Relaxed crystal structures

TlDyTe2 (R-3m), relaxed in r2SCAN+rVV10:
{"group": "R-3m", "cell": {"a": 4.399, "c": 24.272}, "sites": [["Tl", "3a", 0, 0, 0], ["Dy", "3b", 0, 0, 0.5], ["Te", "6c", 0, 0, 0.2384]]}

CsNbTe2 (P63/mmc), relaxed in r2SCAN:
{"group": "P6_3/mmc", "cell": {"a": 3.912, "c": 18.816}, "sites": [["Cs", "2a", 0, 0, 0], ["Nb", "2b", 0, 0, 0.25], ["Te", "4f", "1/3", "2/3", 0.1581]]}

NaNbTe2 (P63/mmc), relaxed in r2SCAN:
{"group": "P6_3/mmc", "cell": {"a": 3.824, "c": 16.099}, "sites": [["Na", "2a", 0, 0, 0], ["Nb", "2b", 0, 0, 0.25], ["Te", "4f", "1/3", "2/3", 0.1408]]}

RbNbTe2 (P63/mmc), relaxed in r2SCAN:
{"group": "P6_3/mmc", "cell": {"a": 3.892, "c": 18.122}, "sites": [["Rb", "2a", 0, 0, 0], ["Nb", "2b", 0, 0, 0.25], ["Te", "4f", "1/3", "2/3", 0.1543]]}

KNbTe2 (P63/mmc), relaxed in r2SCAN:
{"group": "P6_3/mmc", "cell": {"a": 3.872, "c": 17.479}, "sites": [["K", "2a", 0, 0, 0], ["Nb", "2b", 0, 0, 0.25], ["Te", "4f", "1/3", "2/3", 0.1504]]}

KNbTe2 (R3m), relaxed in r2SCAN+rVV10:
{"group": "R3m", "cell": {"a": 3.851, "c": 26.041}, "sites": [["K", "3a", 0, 0, 0], ["Nb", "3a", 0, 0, 0.1669], ["Te", "3a", 0, 0, 0.4334], ["Te", "3a", 0, 0, 0.5671]]}

KNbTe2 (P21/m), relaxed in r2SCAN+rVV10:
{"group": "P2_1/m", "cell": {"a": 6.777, "b": 3.879, "c": 8.881, "beta": 105.99}, "sites": [["K", "2e", 0.2867, 0.25, 0.5167], ["Nb", "2e", 0.8188, 0.25, 0.0084], ["Te", "2e", 0.4775, 0.25, 0.1669], ["Te", "2e", 0.0051, 0.25, 0.7681]]}

KNbTe2 (P31m), relaxed in r2SCAN+rVV10:
{"group": "P31m", "cell": {"a": 6.909, "c": 8.481}, "sites": [["K", "3c", 0.3506, 0, 0.505], ["Nb", "3c", 0.2627, 0, 0.0096], ["Te", "1a", 0, 0, 0.2466], ["Te", "2b", "1/3", "2/3", 0.1879], ["Te", "3c", 0.6513, 0, 0.8106]]}

KNbTe2 (Cm), relaxed in r2SCAN+rVV10:
{"group": "Cm", "cell": {"a": 6.936, "b": 12.005, "c": 8.675, "beta": 105.35}, "sites": [["K", "2a", 0.818, 0, 0.505], ["K", "4b", 0.3481, 0.1792, 0.4868], ["Nb", "2a", 0.265, 0, 0.0006], ["Nb", "4b", 0.8733, 0.1303, -0.0027], ["Te", "2a", 0.0801, 0, 0.2404], ["Te", "4b", 0.0644, 0.3339, 0.1762], ["Te", "2a", 0.5823, 0, 0.7991], ["Te", "4b", 0.1164, 0.1744, 0.7988]]}
